Relaxed structures from a DFT study of La in place of Ga at the 180° domain wall on (21-30) in wurtzite GaN

They can include metastable forms and reference structures, such as a clean host or a free molecule. Learned potentials proposed many of the starting structures, and made any amorphous part.

The defect with the wall at one place (Ga107LaN108), relaxed in r2SCAN+rVV10:
216
Lattice="10.3488 0 0 0 8.4054 0 -0.0001 2.9988 28.1843" pbc="T T T"
N 2.78 0.241 0.405
N 7.951 0.246 0.414
Ga 4.755 0.258 0.413
Ga 9.925 0.258 0.433
N 0.193 2.028 0.761
Ga 2.168 2.009 0.757
N 5.364 2.029 0.754
Ga 7.339 2.014 0.76
N 2.774 5.656 1.451
Ga 4.754 5.661 1.462
N 7.947 5.659 1.456
Ga 9.926 5.662 1.472
N 0.208 7.448 1.782
Ga 2.146 7.44 1.76
N 5.38 7.449 1.772
Ga 7.317 7.442 1.763
Ga 4.73 2.649 2.458
Ga 9.905 2.65 2.462
N 2.79 2.65 2.464
N 7.964 2.652 2.466
N 0.204 4.439 2.813
Ga 2.145 4.446 2.8
N 5.377 4.44 2.809
Ga 7.319 4.447 2.802
N 2.785 8.052 3.496
Ga 4.73 8.055 3.503
N 7.959 8.053 3.498
Ga 9.905 8.055 3.507
N 0.198 1.447 3.845
Ga 2.145 1.443 3.845
N 5.372 1.447 3.844
Ga 7.32 1.444 3.846
N 2.785 5.047 4.534
Ga 4.731 5.046 4.539
N 7.959 5.048 4.535
Ga 9.906 5.046 4.54
N 0.199 6.845 4.876
Ga 2.147 6.847 4.875
N 5.372 6.846 4.876
Ga 7.321 6.848 4.875
N 2.785 2.047 5.574
Ga 4.734 2.046 5.576
N 7.96 2.048 5.575
Ga 9.909 2.046 5.575
N 0.198 3.846 5.914
Ga 2.144 3.847 5.911
N 5.372 3.846 5.917
Ga 7.318 3.847 5.912
N 2.785 7.447 6.605
N 7.959 7.448 6.605
Ga 4.732 7.45 6.605
Ga 9.906 7.451 6.6
Ga 2.143 0.838 6.948
Ga 7.317 0.839 6.949
N 0.197 0.84 6.952
N 5.372 0.841 6.956
Ga 9.906 4.447 7.646
N 2.791 4.453 7.64
N 7.964 4.454 7.642
Ga 4.732 4.447 7.65
N 0.203 6.242 7.974
Ga 2.143 6.244 7.99
N 5.375 6.242 7.984
Ga 7.315 6.246 7.988
N 2.794 1.441 8.68
N 7.967 1.445 8.681
Ga 4.731 1.451 8.693
Ga 9.906 1.451 8.688
N 0.19 3.232 8.987
Ga 2.168 3.23 8.985
N 5.36 3.235 8.998
Ga 7.339 3.233 8.987
N 2.778 6.863 9.694
Ga 4.753 6.882 9.692
N 7.948 6.871 9.688
Ga 9.923 6.886 9.672
N 0.193 8.648 10.038
Ga 2.167 8.632 10.039
Ga 7.337 8.637 10.039
N 5.362 8.651 10.049
N 2.23 3.842 10.827
N 7.402 3.846 10.827
Ga 0.254 3.857 10.82
Ga 5.429 3.859 10.836
N 9.992 5.627 11.135
Ga 2.847 5.609 11.174
N 4.819 5.629 11.173
Ga 8.016 5.615 11.167
Ga 0.252 9.262 11.878
N 2.233 9.257 11.878
Ga 5.429 9.263 11.89
N 7.407 9.261 11.877
Ga 2.863 2.637 12.184
N 4.801 2.647 12.198
Ga 8.036 2.64 12.181
N 9.973 2.643 12.174
Ga 0.284 6.254 12.822
Ga 5.451 6.25 12.875
N 2.224 6.253 12.88
N 7.389 6.253 12.871
Ga 2.866 8.047 13.227
N 4.806 8.041 13.238
Ga 8.034 8.044 13.221
N 9.977 8.028 13.212
Ga 0.271 3.247 13.903
N 2.219 3.247 13.923
Ga 5.452 3.253 13.932
N 7.399 3.251 13.923
N 9.987 5.06 14.18
Ga 2.859 5.046 14.267
N 4.804 5.051 14.265
Ga 8.042 5.052 14.252
Ga 0.28 8.619 14.94
N 2.224 8.641 14.967
Ga 5.449 8.646 14.969
N 7.396 8.642 14.957
N 9.984 1.994 15.243
Ga 2.858 2.041 15.304
N 4.805 2.041 15.306
Ga 8.036 2.035 15.297
Ga 0.268 5.655 15.9
N 2.226 5.644 16.012
Ga 5.452 5.669 15.983
N 7.381 5.678 15.968
Ga 2.853 7.452 16.363
N 4.799 7.456 16.361
Ga 8.04 7.457 16.352
N 9.996 7.451 16.367
Ga 0.271 2.629 16.946
Ga 5.451 2.623 17.042
N 7.38 2.612 17.034
N 2.229 2.659 17.045
N 9.862 4.362 17.055
Ga 7.972 4.428 17.316
Ga 2.958 4.443 17.372
N 4.896 4.446 17.376
N 2.224 8.048 18.108
Ga 0.268 8.148 18.094
Ga 5.455 8.072 18.082
N 7.39 8.074 18.07
Ga 2.848 9.864 18.448
N 4.794 9.861 18.448
Ga 8.047 9.866 18.441
N 10 9.956 18.435
La 0.238 5.03 19.124
N 2.555 5.044 19.142
Ga 5.478 5.046 19.143
N 7.49 5.042 19.14
Ga 2.956 6.878 19.497
N 4.896 6.877 19.498
Ga 7.982 6.925 19.509
N 9.879 7.178 19.556
Ga 5.456 10.417 20.189
N 7.389 10.402 20.187
N 2.223 10.455 20.195
Ga 0.262 10.385 20.256
Ga 2.957 3.826 20.56
N 4.898 3.829 20.557
Ga 7.978 3.793 20.602
N 9.871 3.642 20.803
N 2.233 7.437 21.225
N 7.385 7.447 21.273
Ga 0.275 7.483 21.287
Ga 5.454 7.453 21.262
Ga 2.857 9.248 21.591
N 4.802 9.249 21.594
Ga 8.047 9.241 21.604
N 9.99 9.236 21.674
N 2.23 4.432 22.271
Ga 5.455 4.444 22.307
N 7.384 4.446 22.321
Ga 0.271 4.393 22.375
Ga 2.857 6.239 22.625
N 4.802 6.242 22.631
Ga 8.044 6.238 22.635
N 9.998 6.221 22.633
N 2.226 9.845 23.33
Ga 5.449 9.849 23.328
N 7.398 9.851 23.332
Ga 0.276 9.856 23.378
Ga 2.867 3.24 23.674
N 4.809 3.241 23.68
Ga 8.045 3.241 23.69
N 9.987 3.232 23.77
Ga 0.277 6.84 24.372
N 2.224 6.839 24.359
Ga 5.454 6.845 24.36
N 7.403 6.841 24.367
Ga 2.87 8.636 24.705
N 4.816 8.642 24.711
Ga 8.04 8.64 24.71
N 9.987 8.632 24.736
N 2.226 3.85 25.406
Ga 5.452 3.843 25.415
N 7.392 3.849 25.416
Ga 0.285 3.845 25.466
N 4.81 5.641 25.745
Ga 2.87 5.642 25.752
Ga 8.041 5.641 25.759
N 9.983 5.642 25.762
N 2.219 9.242 26.438
N 7.393 9.246 26.444
Ga 0.28 9.248 26.468
Ga 5.455 9.252 26.451
Ga 2.85 11.03 26.75
N 4.826 11.035 26.761
Ga 8.021 11.034 26.76
N 10.001 11.029 26.793
Ga 0.257 6.282 27.466
N 2.233 6.26 27.457
Ga 5.432 6.279 27.454
N 7.406 6.263 27.461
Ga 2.846 8.029 27.799
N 4.82 8.047 27.805
Ga 8.019 8.032 27.803
N 9.994 8.046 27.82

The defect with the wall at one place (Ga107LaN108), relaxed in r2SCAN+rVV10:
216
Lattice="10.3488 0 0 0 8.4054 0 -0.0001 2.9988 28.1843" pbc="T T T"
N 2.785 0.245 0.376
N 7.958 0.241 0.376
Ga 4.758 0.258 0.386
Ga 9.934 0.256 0.369
N 0.196 2.026 0.685
Ga 2.171 2.015 0.716
N 5.369 2.028 0.722
Ga 7.341 2.009 0.723
N 2.781 5.66 1.426
Ga 4.759 5.663 1.44
N 7.955 5.657 1.428
Ga 9.936 5.661 1.427
N 0.215 7.448 1.723
Ga 2.152 7.444 1.731
Ga 7.325 7.442 1.733
N 5.386 7.452 1.748
Ga 4.737 2.649 2.425
N 2.8 2.653 2.421
N 7.965 2.653 2.429
Ga 9.904 2.653 2.372
N 0.211 4.427 2.761
Ga 2.154 4.444 2.77
N 5.382 4.44 2.787
Ga 7.323 4.446 2.776
N 2.789 8.056 3.473
Ga 4.737 8.057 3.482
N 7.969 8.052 3.472
Ga 9.918 8.052 3.452
N 0.202 1.459 3.729
Ga 7.33 1.445 3.816
Ga 2.147 1.452 3.802
N 5.385 1.45 3.814
N 2.793 5.042 4.506
Ga 4.74 5.045 4.518
N 7.965 5.04 4.516
Ga 9.909 5.018 4.489
N 0.205 6.799 4.793
Ga 2.153 6.84 4.846
N 5.384 6.846 4.855
Ga 7.331 6.846 4.853
Ga 9.921 2.055 5.449
N 2.808 2.078 5.518
Ga 4.737 2.068 5.533
N 7.962 2.044 5.562
N 0.193 3.851 5.916
Ga 2.149 3.857 5.901
N 5.39 3.856 5.91
Ga 7.336 3.851 5.913
Ga 9.918 7.434 6.496
N 0.326 0.761 6.604
N 2.809 7.417 6.583
Ga 4.739 7.428 6.591
N 7.96 7.463 6.594
Ga 2.216 0.828 6.865
N 5.293 0.845 6.926
Ga 7.231 0.842 6.921
N 2.8 4.474 7.62
Ga 4.734 4.471 7.632
Ga 9.922 4.548 7.643
N 7.965 4.448 7.658
Ga 2.142 6.265 7.99
N 5.395 6.26 7.997
Ga 7.341 6.263 7.998
N 0.189 6.355 7.985
N 2.7 1.441 8.689
Ga 4.711 1.445 8.692
N 7.635 1.443 8.691
La 9.952 1.429 8.675
N 5.293 3.276 9.048
Ga 7.234 3.277 9.047
Ga 2.207 3.325 9.059
N 0.311 3.577 9.106
N 2.8 6.801 9.736
Ga 4.734 6.817 9.739
N 7.966 6.854 9.745
Ga 9.928 6.784 9.806
N 5.292 8.633 10.107
Ga 7.232 8.631 10.109
Ga 2.211 8.598 10.151
N 0.318 8.447 10.353
N 2.804 3.847 10.823
N 7.957 3.836 10.774
Ga 4.735 3.852 10.811
Ga 9.914 3.883 10.836
N 5.387 5.648 11.143
Ga 7.332 5.647 11.141
N 0.199 5.635 11.224
Ga 2.142 5.64 11.154
N 7.959 9.236 11.821
Ga 4.734 9.249 11.857
Ga 9.918 9.197 11.925
N 2.805 9.251 11.87
N 0.191 2.62 12.182
Ga 2.145 2.638 12.185
N 5.386 2.641 12.18
Ga 7.332 2.638 12.174
N 2.791 6.25 12.882
Ga 4.74 6.248 12.877
N 7.962 6.245 12.88
Ga 9.913 6.255 12.927
Ga 2.144 8.045 13.239
N 5.38 8.046 13.229
Ga 7.322 8.044 13.223
N 0.202 8.036 13.319
N 2.785 3.24 13.916
Ga 4.735 3.244 13.909
N 7.964 3.238 13.908
Ga 9.912 3.239 13.921
N 0.202 5.031 14.286
Ga 2.148 5.039 14.26
N 5.372 5.041 14.26
Ga 7.319 5.035 14.255
Ga 4.736 8.647 14.964
Ga 9.903 8.649 15.016
N 2.796 8.654 14.965
N 7.962 8.654 14.956
N 0.205 2.041 15.312
Ga 2.147 2.041 15.308
N 5.378 2.04 15.294
Ga 7.318 2.041 15.302
N 2.795 5.645 15.993
N 7.968 5.641 15.988
Ga 9.907 5.647 16.017
Ga 4.732 5.651 16
N 0.186 7.428 16.343
Ga 2.166 7.433 16.309
N 5.362 7.434 16.311
Ga 7.338 7.429 16.299
N 2.781 2.663 17.011
Ga 4.755 2.678 17.003
N 7.954 2.659 17.006
Ga 9.93 2.681 17.015
Ga 7.341 4.429 17.348
N 0.194 4.445 17.37
Ga 2.168 4.431 17.353
N 5.368 4.446 17.355
N 2.237 8.049 18.148
N 7.407 8.044 18.139
Ga 5.432 8.062 18.147
Ga 0.262 8.061 18.166
Ga 2.848 9.817 18.493
N 4.824 9.833 18.487
Ga 8.019 9.813 18.49
N 9.994 9.831 18.494
Ga 0.261 5.06 19.205
N 2.24 5.057 19.19
Ga 5.433 5.059 19.196
N 7.413 5.054 19.185
Ga 2.871 6.84 19.497
N 4.808 6.847 19.505
Ga 8.042 6.839 19.493
N 9.979 6.846 19.515
Ga 0.282 10.453 20.195
N 2.223 10.456 20.2
Ga 5.457 10.452 20.192
N 7.397 10.454 20.198
Ga 2.868 3.845 20.536
N 4.81 3.838 20.543
Ga 8.042 3.844 20.533
N 9.983 3.837 20.546
Ga 0.282 7.453 21.241
N 2.228 7.451 21.232
Ga 5.457 7.453 21.236
N 7.402 7.45 21.229
Ga 2.868 9.247 21.58
Ga 8.042 9.246 21.579
N 4.815 9.25 21.578
N 9.989 9.25 21.579
Ga 0.281 4.444 22.273
N 2.228 4.446 22.269
Ga 5.456 4.444 22.272
N 7.402 4.445 22.267
Ga 2.867 6.246 22.609
N 4.815 6.244 22.61
Ga 8.04 6.245 22.608
N 9.988 6.243 22.609
Ga 0.278 9.85 23.309
Ga 5.453 9.849 23.309
N 2.228 9.851 23.309
N 7.402 9.85 23.308
Ga 2.869 3.245 23.646
Ga 8.043 3.245 23.645
N 9.989 3.244 23.648
N 4.815 3.244 23.65
Ga 0.281 6.849 24.334
N 2.228 6.846 24.338
Ga 5.455 6.848 24.338
N 7.402 6.845 24.339
Ga 2.87 8.642 24.683
N 4.816 8.644 24.689
Ga 8.044 8.641 24.682
N 9.99 8.643 24.686
Ga 0.281 3.845 25.38
Ga 5.455 3.845 25.384
N 2.223 3.853 25.375
N 7.396 3.851 25.374
Ga 2.872 5.644 25.722
N 4.812 5.641 25.718
Ga 8.044 5.643 25.724
N 9.984 5.64 25.708
N 2.22 9.248 26.414
N 7.393 9.245 26.414
Ga 0.282 9.254 26.421
Ga 5.456 9.254 26.426
Ga 2.848 11.036 26.721
N 4.828 11.039 26.732
Ga 8.019 11.034 26.718
N 9.997 11.036 26.721
Ga 0.265 6.284 27.406
N 2.24 6.269 27.422
Ga 5.434 6.28 27.425
N 7.41 6.261 27.428
Ga 2.85 8.036 27.773
N 4.825 8.049 27.782
Ga 8.021 8.031 27.772
N 9.995 8.046 27.772

The defect with the wall at one place (Ga107LaN108), relaxed in r2SCAN+rVV10:
216
Lattice="10.3488 0 0 0 8.4054 0 -0.0001 2.9988 28.1843" pbc="T T T"
N 2.783 0.244 0.389
N 7.956 0.244 0.39
Ga 4.757 0.259 0.396
Ga 9.931 0.26 0.396
N 0.195 2.028 0.737
Ga 2.17 2.011 0.74
N 5.368 2.028 0.739
Ga 7.343 2.011 0.741
N 2.779 5.658 1.435
Ga 4.757 5.661 1.446
N 7.952 5.659 1.436
Ga 9.931 5.662 1.442
Ga 2.148 7.442 1.741
Ga 7.322 7.442 1.742
N 0.211 7.449 1.75
N 5.385 7.45 1.754
Ga 4.734 2.648 2.442
Ga 9.909 2.648 2.438
N 2.794 2.651 2.447
N 7.968 2.651 2.449
N 0.209 4.44 2.78
Ga 2.15 4.447 2.78
N 5.382 4.44 2.791
Ga 7.323 4.447 2.781
N 2.79 8.052 3.478
Ga 4.735 8.054 3.486
N 7.963 8.052 3.479
Ga 9.909 8.054 3.48
N 0.203 1.444 3.819
Ga 2.15 1.442 3.827
N 5.377 1.445 3.827
Ga 7.324 1.442 3.829
N 2.791 5.048 4.514
Ga 4.736 5.047 4.519
N 7.964 5.049 4.514
Ga 9.91 5.049 4.504
N 0.203 6.846 4.854
Ga 2.153 6.847 4.858
N 5.377 6.846 4.862
Ga 7.326 6.849 4.86
Ga 9.915 2.042 5.548
N 2.792 2.044 5.557
Ga 4.74 2.042 5.559
N 7.965 2.045 5.559
N 0.206 3.843 5.864
Ga 2.151 3.845 5.889
N 5.379 3.844 5.894
Ga 7.323 3.846 5.888
N 2.791 7.446 6.592
Ga 4.739 7.449 6.594
N 7.965 7.447 6.593
Ga 9.913 7.45 6.583
N 0.201 0.839 6.928
Ga 2.146 0.837 6.932
N 5.382 0.839 6.94
Ga 7.328 0.84 6.939
Ga 4.741 4.446 7.626
Ga 9.912 4.444 7.584
N 2.804 4.455 7.617
N 7.969 4.452 7.617
N 0.207 6.227 7.952
Ga 2.147 6.24 7.974
N 5.383 6.24 7.977
Ga 7.323 6.243 7.978
N 2.807 1.439 8.663
Ga 4.742 1.446 8.676
N 7.974 1.447 8.68
Ga 9.916 1.452 8.67
N 0.225 3.24 8.898
Ga 2.193 3.232 8.963
N 5.358 3.235 8.979
Ga 7.34 3.24 8.97
N 2.778 6.849 9.686
Ga 4.749 6.869 9.686
N 7.96 6.862 9.683
Ga 9.931 6.855 9.658
N 0.229 8.602 9.968
Ga 2.192 8.626 10.019
N 5.359 8.639 10.034
Ga 7.338 8.628 10.032
Ga 0.23 3.874 10.711
N 2.222 3.837 10.826
Ga 5.423 3.882 10.811
N 7.371 3.889 10.799
Ga 2.823 5.614 11.188
N 4.796 5.637 11.189
Ga 8.018 5.631 11.185
N 10.001 5.639 11.19
N 9.832 2.55 11.813
Ga 0.232 9.239 11.775
Ga 5.421 9.237 11.884
N 7.373 9.227 11.879
N 2.23 9.272 11.868
Ga 7.961 2.622 12.104
Ga 2.948 2.634 12.159
N 4.877 2.645 12.178
Ga 0.265 6.348 12.893
N 2.213 6.251 12.91
Ga 5.45 6.272 12.882
N 7.379 6.282 12.878
Ga 2.839 8.065 13.243
Ga 8.04 8.067 13.247
N 9.987 8.148 13.24
N 4.779 8.052 13.256
La 0.226 3.229 13.897
N 2.539 3.245 13.938
Ga 5.473 3.249 13.947
N 7.484 3.244 13.938
Ga 2.948 5.075 14.3
N 4.889 5.077 14.301
Ga 7.977 5.123 14.314
N 9.875 5.373 14.356
Ga 5.451 8.618 14.995
N 7.384 8.604 14.994
N 2.217 8.654 14.996
Ga 0.26 8.589 15.06
Ga 2.946 2.029 15.357
N 4.889 2.029 15.356
Ga 7.975 1.997 15.4
N 9.872 1.853 15.592
N 2.228 5.638 16.026
N 7.38 5.649 16.075
Ga 0.271 5.682 16.086
Ga 5.449 5.652 16.063
Ga 2.852 7.449 16.391
N 4.797 7.449 16.395
Ga 8.042 7.442 16.407
N 9.985 7.438 16.472
N 2.227 2.633 17.074
Ga 5.45 2.645 17.107
N 7.38 2.647 17.121
Ga 0.268 2.597 17.171
Ga 2.853 4.44 17.425
N 4.798 4.443 17.432
Ga 8.039 4.439 17.437
N 9.993 4.423 17.434
N 2.222 8.046 18.129
Ga 5.446 8.05 18.127
N 7.394 8.051 18.133
Ga 0.273 8.057 18.174
Ga 2.861 9.846 18.479
N 4.804 9.846 18.481
Ga 8.038 9.846 18.494
N 9.983 9.837 18.565
Ga 0.272 5.04 19.173
N 2.221 5.043 19.16
Ga 5.449 5.044 19.162
N 7.399 5.044 19.168
Ga 2.863 6.843 19.51
N 4.811 6.844 19.509
Ga 8.034 6.845 19.515
N 9.982 6.835 19.533
Ga 5.447 10.448 20.211
N 7.393 10.449 20.22
N 2.227 10.45 20.212
Ga 0.28 10.45 20.259
Ga 2.864 3.846 20.547
N 4.811 3.845 20.548
Ga 8.036 3.844 20.554
N 9.984 3.847 20.563
N 2.224 7.446 21.242
Ga 5.45 7.446 21.241
N 7.398 7.447 21.246
Ga 0.275 7.443 21.257
Ga 2.865 9.245 21.592
N 4.812 9.244 21.592
Ga 8.037 9.245 21.598
N 9.984 9.238 21.62
Ga 0.276 4.448 22.289
N 2.225 4.446 22.279
Ga 5.451 4.445 22.279
N 7.398 4.446 22.283
Ga 2.865 6.245 22.625
N 4.812 6.244 22.624
Ga 8.038 6.245 22.628
N 9.985 6.243 22.637
Ga 0.277 9.846 23.34
N 2.226 9.848 23.323
Ga 5.45 9.847 23.323
N 7.398 9.849 23.327
Ga 2.867 3.244 23.657
N 4.813 3.244 23.66
Ga 8.041 3.243 23.66
N 9.988 3.243 23.667
Ga 0.279 6.848 24.361
N 2.226 6.844 24.355
Ga 5.453 6.847 24.353
N 7.4 6.844 24.357
Ga 2.869 8.641 24.698
N 4.814 8.643 24.703
Ga 8.042 8.641 24.7
N 9.987 8.641 24.714
Ga 0.28 3.845 25.399
Ga 5.454 3.844 25.395
N 2.222 3.851 25.387
N 7.395 3.851 25.389
Ga 2.869 5.641 25.74
N 4.81 5.639 25.733
Ga 8.043 5.641 25.741
N 9.984 5.638 25.737
N 2.219 9.247 26.429
N 7.392 9.247 26.43
Ga 0.281 9.255 26.444
Ga 5.455 9.254 26.439
Ga 2.847 11.035 26.733
N 4.826 11.039 26.743
Ga 8.02 11.035 26.734
N 10 11.038 26.745
Ga 0.26 6.279 27.441
N 2.235 6.262 27.443
Ga 5.434 6.278 27.44
N 7.408 6.261 27.444
Ga 2.848 8.031 27.784
N 4.821 8.046 27.791
Ga 8.02 8.031 27.784
N 9.994 8.045 27.791

The defect with the wall at one place (Ga107LaN108), relaxed in r2SCAN+rVV10:
216
Lattice="10.3488 0 0 0 8.4054 0 -0.0001 2.9988 28.1843" pbc="T T T"
N 2.78 0.244 0.389
N 7.953 0.245 0.389
Ga 4.754 0.26 0.395
Ga 9.928 0.26 0.396
N 0.192 2.028 0.736
Ga 2.167 2.012 0.74
N 5.365 2.029 0.737
Ga 7.34 2.012 0.739
N 2.775 5.658 1.435
Ga 4.753 5.662 1.445
N 7.948 5.659 1.434
Ga 9.927 5.663 1.442
Ga 2.145 7.442 1.741
Ga 7.318 7.443 1.74
N 0.207 7.45 1.751
N 5.38 7.451 1.753
Ga 4.73 2.65 2.439
Ga 9.904 2.65 2.436
N 2.789 2.652 2.446
N 7.963 2.653 2.445
N 0.204 4.441 2.783
Ga 2.145 4.447 2.782
N 5.377 4.441 2.79
Ga 7.318 4.448 2.779
N 2.784 8.052 3.479
Ga 4.73 8.055 3.485
N 7.959 8.053 3.477
Ga 9.905 8.054 3.481
N 0.198 1.445 3.817
Ga 2.145 1.443 3.825
N 5.372 1.447 3.823
Ga 7.319 1.444 3.824
N 2.785 5.049 4.516
Ga 4.73 5.05 4.518
N 7.958 5.052 4.51
Ga 9.905 5.051 4.506
N 0.198 6.848 4.857
Ga 2.147 6.848 4.861
N 5.372 6.849 4.862
Ga 7.321 6.851 4.857
Ga 9.907 2.042 5.544
N 2.786 2.045 5.553
Ga 4.733 2.045 5.553
N 7.959 2.049 5.551
N 0.201 3.841 5.867
Ga 2.147 3.845 5.895
N 5.37 3.846 5.893
Ga 7.317 3.849 5.886
N 2.784 7.449 6.597
Ga 9.909 7.449 6.59
Ga 4.734 7.451 6.596
N 7.96 7.453 6.591
N 0.196 0.844 6.925
Ga 2.141 0.844 6.931
N 5.375 0.847 6.936
Ga 7.322 0.847 6.933
N 2.784 4.443 7.627
Ga 9.907 4.447 7.581
Ga 4.727 4.453 7.618
N 7.959 4.451 7.61
N 0.196 6.232 7.96
Ga 2.141 6.237 7.971
N 5.371 6.246 7.977
Ga 7.318 6.245 7.965
Ga 4.731 1.449 8.668
Ga 9.914 1.442 8.666
N 2.792 1.451 8.661
N 7.968 1.459 8.668
N 0.209 3.25 8.946
Ga 2.149 3.244 9.021
N 5.368 3.246 8.994
Ga 7.303 3.253 8.988
N 2.79 6.824 9.712
Ga 9.911 6.83 9.699
Ga 4.724 6.855 9.713
N 7.971 6.856 9.696
N 0.225 8.592 9.963
Ga 2.194 8.622 10.003
N 5.351 8.641 10.02
Ga 7.336 8.639 10.01
Ga 9.862 3.899 10.608
N 2.801 3.849 10.732
Ga 4.788 3.896 10.71
N 7.886 3.911 10.689
N 0.182 5.638 11.098
Ga 2.167 5.613 11.088
N 5.346 5.674 11.087
Ga 7.318 5.673 11.066
Ga 0.253 9.229 11.773
N 9.874 2.522 11.885
Ga 5.433 9.24 11.869
N 7.381 9.219 11.862
N 2.245 9.251 11.857
Ga 7.95 2.606 12.134
Ga 2.965 2.586 12.203
N 4.932 2.642 12.189
N 2.232 6.244 12.933
Ga 5.434 6.289 12.929
N 7.396 6.291 12.902
Ga 0.246 6.355 12.931
Ga 2.847 8.046 13.239
Ga 8.052 8.062 13.236
N 9.995 8.15 13.242
N 4.782 8.065 13.254
La 0.238 3.238 13.915
N 2.552 3.235 13.941
Ga 5.489 3.249 13.942
N 7.49 3.247 13.943
Ga 2.955 5.068 14.292
N 4.889 5.069 14.305
Ga 7.98 5.126 14.306
N 9.87 5.374 14.368
N 2.225 8.649 14.993
Ga 5.46 8.624 14.996
N 7.392 8.606 14.988
Ga 0.267 8.589 15.063
Ga 2.955 2.019 15.364
N 4.897 2.032 15.358
Ga 7.983 1.993 15.404
N 9.876 1.846 15.601
N 2.233 5.63 16.024
N 7.383 5.646 16.075
Ga 0.278 5.682 16.093
Ga 5.454 5.651 16.068
Ga 2.857 7.443 16.389
N 4.802 7.448 16.392
Ga 8.046 7.441 16.402
N 9.99 7.436 16.474
N 2.231 2.629 17.075
Ga 5.455 2.644 17.109
N 7.385 2.646 17.122
Ga 0.271 2.594 17.176
Ga 2.857 4.437 17.426
N 4.802 4.441 17.433
Ga 8.043 4.439 17.436
N 9.997 4.421 17.436
N 2.226 8.043 18.127
Ga 5.45 8.049 18.125
N 7.398 8.05 18.13
Ga 0.277 8.056 18.175
Ga 2.864 9.842 18.48
N 4.808 9.844 18.481
Ga 8.042 9.845 18.495
N 9.986 9.835 18.569
Ga 0.275 5.038 19.175
N 2.223 5.041 19.16
Ga 5.452 5.043 19.164
N 7.402 5.043 19.168
Ga 2.865 6.841 19.51
N 4.814 6.843 19.509
Ga 8.037 6.844 19.514
N 9.985 6.833 19.534
N 2.229 10.448 20.213
Ga 5.45 10.447 20.212
N 7.395 10.448 20.22
Ga 0.282 10.449 20.262
Ga 2.866 3.844 20.548
N 4.813 3.844 20.548
Ga 8.038 3.843 20.554
N 9.986 3.845 20.564
N 2.226 7.445 21.241
Ga 5.452 7.445 21.241
N 7.399 7.446 21.245
Ga 0.276 7.442 21.258
Ga 2.867 9.243 21.593
N 4.813 9.243 21.592
Ga 8.038 9.244 21.598
N 9.986 9.236 21.622
Ga 0.277 4.447 22.29
N 2.226 4.445 22.279
Ga 5.452 4.444 22.279
N 7.399 4.446 22.283
Ga 2.866 6.244 22.625
N 4.813 6.243 22.624
Ga 8.038 6.244 22.627
N 9.986 6.242 22.637
Ga 0.277 9.845 23.341
N 2.226 9.848 23.323
Ga 5.451 9.847 23.323
N 7.398 9.848 23.327
Ga 2.867 3.243 23.657
N 4.813 3.243 23.66
Ga 8.041 3.243 23.66
N 9.988 3.242 23.668
Ga 0.278 6.847 24.361
N 2.226 6.844 24.355
Ga 5.453 6.847 24.352
N 7.399 6.844 24.356
Ga 2.869 8.64 24.698
N 4.814 8.643 24.703
Ga 8.041 8.64 24.7
N 9.987 8.641 24.715
Ga 0.278 3.844 25.4
Ga 5.453 3.844 25.395
N 2.221 3.85 25.387
N 7.394 3.851 25.388
Ga 2.868 5.641 25.739
N 4.808 5.639 25.732
Ga 8.042 5.641 25.74
N 9.982 5.638 25.737
N 2.217 9.246 26.428
N 7.39 9.247 26.429
Ga 0.28 9.254 26.445
Ga 5.453 9.255 26.439
Ga 2.845 11.035 26.733
N 4.824 11.039 26.743
Ga 8.019 11.035 26.734
N 9.998 11.038 26.746
Ga 0.257 6.279 27.441
N 2.233 6.262 27.442
Ga 5.431 6.279 27.438
N 7.406 6.262 27.442
Ga 2.845 8.031 27.784
N 4.819 8.047 27.791
Ga 8.018 8.031 27.783
N 9.992 8.045 27.792
